Relaxed structures from a DFT study of interstitial Cl in amorphous In-Ga oxide (In:Ga = 3:1)

They can include metastable forms and reference structures, such as a clean host or a free molecule. Learned potentials proposed many of the starting structures, and made any amorphous part.

A periodic cell (ClGa18In54O108, charge -1), relaxed in r2SCAN:
181
Lattice="13.2457 0 0 0 13.2457 0 0 0 13.2457" pbc="T T T"
O 5.595 11.852 0.018
O 9.98 4.96 0.135
Ga 2.28 5.283 0.079
In 3.364 8.414 0.189
In 13.102 11.319 0.32
O 1.933 11.378 0.348
O 6.52 1.226 0.381
Ga 7.139 8.434 0.397
O 3.552 0.318 0.544
In 12.063 4.957 0.541
In 12.882 1.688 0.718
O 11.456 10.05 0.757
O 3.452 3.523 1.017
O 6.473 3.806 1.049
O 3.566 6.249 1.047
In 8.115 5.214 1.129
O 11.856 13.13 1.141
In 9.721 0.342 1.342
O 0.903 4.994 1.317
O 9.075 2.397 1.424
In 12.268 8.199 1.719
O 1.098 8.537 1.748
In 5.336 13.118 1.698
In 9.322 10.1 1.856
O 8.514 12.043 1.892
O 1.199 1.219 1.993
Ga 7.261 2.342 2.01
O 12.174 3.302 1.999
In 2.185 12.591 2.026
O 7.396 9.008 2.096
In 4.895 4.969 2.16
O 3.86 8.813 2.153
O 11.812 6.198 2.261
O 6.694 6.067 2.503
O 0.334 11.523 2.51
In 2.908 2.32 2.639
In 2.221 7.015 2.707
O 10.343 8.421 2.769
O 6.706 0.863 3.039
O 9.389 4.919 2.96
O 5.668 11.501 2.999
Ga 0.23 4.378 3.07
O 3.64 0.462 3.243
Ga 4.483 10.139 3.221
In 10.427 3.032 3.258
In 11.975 12.646 3.259
O 10.373 0.878 3.407
Ga 10.338 6.521 3.377
O 10.653 11.058 3.474
O 4.477 3.366 3.593
In 1.15 9.92 3.617
O 2.937 11.164 3.584
O 7.267 3.287 3.727
O 3.742 5.932 3.718
In 7.536 12.155 3.782
O 1.66 3.307 3.941
O 0.889 5.886 3.906
In 7.02 8.339 3.978
O 12.667 8.703 3.955
In 7.587 5.265 4.298
O 8.742 7.114 4.329
Ga 11.037 9.478 4.282
O 12.372 3.591 4.42
O 7.953 10.189 4.489
O 2.084 8.298 4.588
In 5.761 2.128 4.718
O 5.117 9.249 4.761
O 12.639 0.42 4.909
O 11.196 6.265 5.109
In 3.464 12.642 5.135
In 3.14 4.34 5.174
O 6.14 6.774 5.182
In 3.986 7.441 5.199
O 9.895 2.963 5.338
O 5.412 0.136 5.406
In 0.505 2.179 5.37
In 0.113 7.061 5.368
O 0.813 10.987 5.53
O 8.537 12.759 5.612
In 10.438 0.866 5.866
O 10.425 9.226 5.954
O 1.996 0.672 6.079
In 11.581 4.299 6.152
O 4.385 2.98 6.287
O 2.936 5.996 6.347
In 9.675 7.192 6.271
O 8.199 5.427 6.407
In 8.623 10.402 6.409
O 6.899 2.326 6.566
In 0.161 12.614 6.608
O 1.667 3.398 6.737
O 3.456 11.213 6.703
In 6.884 0.052 6.819
O 0.153 8.466 6.85
In 1.816 9.661 6.765
O 12.173 2.164 6.853
O 11.316 12.464 6.943
O 13.06 5.609 7.004
Ga 6.757 6.674 6.994
In 8.702 3.392 7.055
O 3.395 8.461 7.074
In 5.11 9.753 7.058
O 8.088 8.231 7.17
O 6.716 11.091 7.322
In 3.02 1.955 7.62
O 5.585 5.304 7.612
Ga 5.84 3.507 7.673
O 9.499 1.498 7.78
O 5.655 7.881 7.824
O 10.497 4.275 7.937
Ga 1.09 4.657 7.986
In 3.907 6.591 8.145
O 10.474 7.375 8.239
In 12.092 8.68 8.344
O 9.4 10.568 8.329
O 4.151 0.368 8.412
Ga 10.79 11.733 8.531
O 0.953 12.564 8.547
In 3.067 11.917 8.727
O 6.87 0.155 8.829
In 11.3 2.343 8.761
O 7.548 3.614 8.808
O 4.809 2.78 8.985
O 2.55 5.179 8.989
O 1.978 9.879 9.119
O 12.147 10.585 9.057
O 12.983 4.135 9.215
In 11.573 5.714 9.185
In 8.86 8.645 9.16
O 4.628 10.427 9.165
O 2.06 2.294 9.52
In 6.475 11.409 9.564
O 12.864 7.305 9.681
O 10.37 13.049 9.748
In 8.549 0.958 9.793
Ga 5.212 1.105 9.866
Cl 7.4 6.588 9.933
O 3.973 7.479 10.099
Ga 3.502 9.233 10.08
Ga 8.581 4.187 10.184
In 0.981 0.659 10.315
O 12.43 1.641 10.29
O 9.721 2.637 10.34
In 3.466 3.826 10.303
O 7.538 9.785 10.341
In 0.55 10.909 10.327
O 9.976 5.381 10.472
O 2.265 12.253 10.743
O 5.12 12.676 10.83
O 10.075 8.473 10.935
O 6.815 1.503 10.976
In 0.122 3.454 11.175
O 7.845 12.306 11.247
O 4.338 2.111 11.436
In 5.419 6.739 11.399
O 4.998 4.773 11.503
Ga 11.005 12.841 11.47
Ga 8.568 10.651 11.63
In 0.182 7.362 11.651
O 10.372 11.065 11.691
O 12.798 12.376 11.652
O 12.74 5.388 11.847
O 13.092 9.557 11.788
O 3.36 9.768 11.826
O 7.981 3.952 11.946
O 2.097 4.059 11.933
In 9.816 6.686 12.068
Ga 11.21 9.42 12.154
Ga 6.475 13.161 12.187
O 0.984 1.601 12.297
In 6.106 3.064 12.285
In 3.646 11.835 12.326
O 9.958 0.718 12.52
In 9.796 2.896 12.507
O 2.01 7.032 12.492
O 11.876 3.003 12.686
In 2.878 2.088 12.861
O 11.594 7.616 12.941
O 5.494 8.137 12.869
O 7.988 6.87 13.099
O 8.488 9.658 13.148

A periodic cell (ClGa18In54O108, charge -1), relaxed in HSE06:
181
Lattice="13.2457 0 0 0 13.2457 0 0 0 13.2457" pbc="T T T"
O 5.561 11.858 0.017
O 9.98 4.93 0.127
Ga 2.237 5.305 0.074
In 3.413 8.382 0.173
In 13.079 11.349 0.337
O 1.894 11.418 0.34
O 6.508 1.214 0.367
Ga 7.15 8.399 0.407
O 3.543 0.316 0.545
In 12.051 4.934 0.567
In 12.894 1.695 0.719
O 11.468 10.053 0.739
O 3.472 3.487 1.042
O 6.483 3.789 1.036
In 8.12 5.189 1.129
O 3.534 6.233 1.057
O 11.867 13.15 1.169
O 0.891 4.947 1.32
In 9.736 0.341 1.367
O 9.071 2.374 1.439
In 12.254 8.207 1.715
In 5.323 13.12 1.689
O 1.065 8.534 1.784
In 9.309 10.098 1.847
O 8.535 12.044 1.913
O 1.213 1.234 1.975
Ga 7.255 2.337 2.013
O 12.166 3.292 2.014
In 2.174 12.6 2.025
O 3.844 8.835 2.124
O 7.396 8.986 2.102
In 4.879 4.956 2.157
O 11.781 6.221 2.235
O 6.684 6.024 2.487
O 0.335 11.536 2.528
In 2.912 2.316 2.659
In 2.218 7.035 2.717
O 10.338 8.438 2.757
O 6.682 0.864 3.031
O 9.391 4.912 2.959
O 5.657 11.509 2.994
Ga 0.251 4.364 3.081
O 3.616 0.455 3.244
Ga 4.469 10.144 3.215
In 10.433 3.029 3.267
In 11.981 12.653 3.28
O 10.389 0.884 3.426
Ga 10.331 6.522 3.373
O 10.668 11.066 3.456
O 4.474 3.37 3.613
In 1.136 9.922 3.622
O 2.926 11.166 3.587
O 7.258 3.289 3.729
O 3.736 5.941 3.712
In 7.523 12.156 3.775
O 0.866 5.907 3.886
O 1.673 3.307 3.961
In 7.023 8.351 3.988
O 12.654 8.713 3.974
In 7.587 5.27 4.282
O 8.742 7.114 4.317
Ga 11.023 9.488 4.267
O 12.389 3.588 4.427
O 7.923 10.2 4.5
O 2.088 8.307 4.582
In 5.769 2.144 4.732
O 5.107 9.241 4.742
O 12.66 0.424 4.92
O 11.187 6.264 5.109
In 3.456 12.645 5.134
In 3.16 4.34 5.179
O 6.153 6.781 5.168
In 3.991 7.446 5.191
O 9.91 2.959 5.341
O 5.384 0.169 5.425
In 0.515 2.186 5.393
In 0.09 7.066 5.357
O 0.809 10.981 5.549
O 8.508 12.769 5.601
In 10.447 0.88 5.877
O 10.377 9.228 5.918
O 2.003 0.676 6.088
In 11.595 4.299 6.147
O 4.396 2.993 6.299
O 2.989 5.994 6.337
In 9.676 7.201 6.261
O 8.204 5.423 6.381
In 8.596 10.388 6.41
O 6.906 2.333 6.575
In 0.171 12.614 6.611
O 1.682 3.398 6.747
O 3.448 11.219 6.704
In 6.868 0.041 6.808
In 1.814 9.653 6.757
O 12.179 2.185 6.856
O 0.159 8.453 6.854
In 8.71 3.4 7.043
O 13.078 5.597 6.986
Ga 6.763 6.67 6.981
O 11.329 12.494 6.955
O 3.388 8.466 7.066
In 5.09 9.756 7.064
O 8.097 8.207 7.189
O 6.699 11.079 7.314
In 3.04 1.961 7.616
O 5.608 5.309 7.631
Ga 5.855 3.512 7.688
O 9.518 1.516 7.779
O 5.645 7.881 7.783
O 10.511 4.277 7.925
Ga 1.098 4.655 7.996
In 3.92 6.594 8.134
O 10.506 7.396 8.217
O 9.411 10.561 8.301
O 4.136 0.371 8.432
In 12.137 8.668 8.374
Ga 10.79 11.731 8.522
O 0.952 12.576 8.548
In 3.054 11.921 8.724
O 6.89 0.132 8.812
In 11.305 2.353 8.756
O 7.578 3.63 8.799
O 4.822 2.78 8.992
O 2.575 5.176 8.978
O 12.149 10.582 9.045
O 1.972 9.897 9.133
O 12.996 4.172 9.237
In 11.562 5.716 9.161
In 8.885 8.653 9.157
O 4.619 10.439 9.164
O 2.085 2.298 9.508
In 6.465 11.414 9.563
O 12.857 7.277 9.698
In 8.544 0.965 9.768
O 10.348 13.033 9.753
Ga 5.196 1.106 9.879
Cl 7.42 6.6 9.947
O 3.98 7.499 10.081
Ga 3.495 9.251 10.087
Ga 8.603 4.173 10.189
In 0.998 0.684 10.304
O 12.463 1.674 10.259
O 9.729 2.619 10.343
In 3.47 3.823 10.304
O 7.548 9.797 10.309
In 0.535 10.932 10.329
O 9.986 5.383 10.467
O 2.249 12.26 10.742
O 5.112 12.675 10.829
O 10.064 8.458 10.938
O 6.81 1.494 10.954
In 0.12 3.468 11.189
In 5.418 6.724 11.347
O 7.823 12.292 11.259
O 4.337 2.116 11.447
O 5.016 4.765 11.477
Ga 10.97 12.813 11.477
Ga 8.544 10.64 11.633
In 0.17 7.36 11.661
O 13.08 9.542 11.74
O 10.346 11.044 11.69
O 12.765 12.369 11.662
O 3.393 9.766 11.843
O 7.994 3.918 11.938
O 2.11 4.067 11.938
O 12.773 5.384 11.909
In 9.837 6.671 12.073
Ga 11.215 9.417 12.138
Ga 6.458 13.153 12.185
O 0.994 1.619 12.289
In 6.115 3.053 12.274
In 3.622 11.84 12.332
O 9.966 0.703 12.548
In 9.802 2.87 12.511
O 1.996 7.053 12.505
O 11.876 2.989 12.692
In 2.882 2.093 12.874
O 11.591 7.626 12.931
O 5.517 8.064 12.863
O 8.047 6.862 13.138
O 8.454 9.664 13.156
